Relaxed structures from a DFT study of F on S's site in free-standing monolayer 1T-HfS2

They can include metastable forms and reference structures, such as a clean host or a free molecule. Learned potentials proposed many of the starting structures, and made any amorphous part.

A slab (FHf36S71, net moment 1 μB), relaxed in rev-vdW-DF2:
108
Lattice="21.7761 0 0 -10.888 18.8586 0 0 0 19" pbc="T T F"
S 1.847 1.031 7.936
S 19.93 1.03 7.932
S 0.001 4.227 7.94
S 3.67 4.214 8.006
S 18.108 4.215 8.006
S 10.889 16.719 8.006
S 5.473 1.063 8.065
S 9.08 1.058 8.121
S 12.697 1.059 8.117
S 16.304 1.064 8.067
S 7.265 4.202 8.125
S 10.889 4.202 8.131
S 14.514 4.202 8.124
S 5.456 7.335 8.123
S 16.323 7.334 8.121
S -1.84 7.353 8.07
S 1.843 7.353 8.066
S -3.64 10.478 8.124
S 0.001 10.483 8.099
S 3.642 10.478 8.123
S 7.268 10.473 8.132
S 14.51 10.473 8.132
S -5.448 13.611 8.122
S -1.816 13.62 8.117
S 1.817 13.62 8.12
S 5.45 13.61 8.118
S 9.081 13.612 8.123
S 12.698 13.612 8.12
S -7.254 16.732 8.071
S 7.257 16.731 8.069
S -3.624 16.761 8.099
S 0.001 16.766 8.122
S 3.624 16.761 8.097
S 9.078 7.337 8.151
S 12.701 7.337 8.154
S 10.889 10.474 8.156
Hf 1.878 3.18 9.303
Hf 19.899 3.179 9.303
Hf 10.888 18.789 9.305
Hf 3.631 0.001 9.449
Hf 18.146 0 9.446
Hf 0.002 6.287 9.45
Hf -1.809 9.434 9.548
Hf 1.81 9.434 9.548
Hf -5.437 15.717 9.548
Hf 5.437 15.717 9.548
Hf 9.053 15.699 9.55
Hf -3.627 18.851 9.548
Hf 3.627 18.851 9.547
Hf 10.888 -0.002 9.568
Hf 5.47 3.133 9.553
Hf 9.081 3.145 9.579
Hf 12.695 3.144 9.58
Hf 16.306 3.134 9.551
Hf -3.633 6.312 9.553
Hf 3.635 6.313 9.553
Hf 7.261 6.287 9.593
Hf 10.888 6.29 9.608
Hf 14.516 6.287 9.594
Hf -5.449 9.436 9.58
Hf 5.45 9.436 9.58
Hf 9.077 9.427 9.609
Hf 12.7 9.427 9.609
Hf -7.255 12.565 9.581
Hf -3.627 12.573 9.571
Hf 0 12.575 9.569
Hf 3.628 12.573 9.569
Hf 7.256 12.565 9.58
Hf 10.888 12.57 9.594
Hf -9.053 15.699 9.55
Hf -1.812 15.714 9.568
Hf 1.812 15.714 9.567
F 0.001 2.091 10.19
S 3.523 2.11 10.888
S 18.252 2.108 10.887
S -1.774 5.137 10.892
S 1.775 5.138 10.89
S -9.141 17.896 10.892
S 9.138 17.894 10.888
S 7.231 2.089 11.018
S 10.887 2.09 11.027
S 14.545 2.089 11.018
S 5.414 5.22 11.007
S 9.064 5.228 11.043
S 12.712 5.228 11.046
S 16.362 5.219 11.003
S 0 8.331 10.965
S -3.611 8.359 11.019
S 3.611 8.36 11.018
S 7.246 8.377 11.041
S 14.529 8.377 11.041
S -5.441 11.526 11.034
S -1.813 11.512 11.013
S 1.813 11.512 11.016
S 5.44 11.526 11.03
S 9.07 11.536 11.046
S 12.706 11.536 11.043
S -7.269 14.695 11.019
S -3.639 14.674 11.011
S 0 14.668 11.025
S 3.638 14.674 11.01
S 7.268 14.695 11.018
S 10.887 14.702 11
S -5.488 17.835 10.966
S -1.826 17.815 11.015
S 1.825 17.814 11.012
S 5.487 17.835 10.966
S 10.888 8.381 11.068
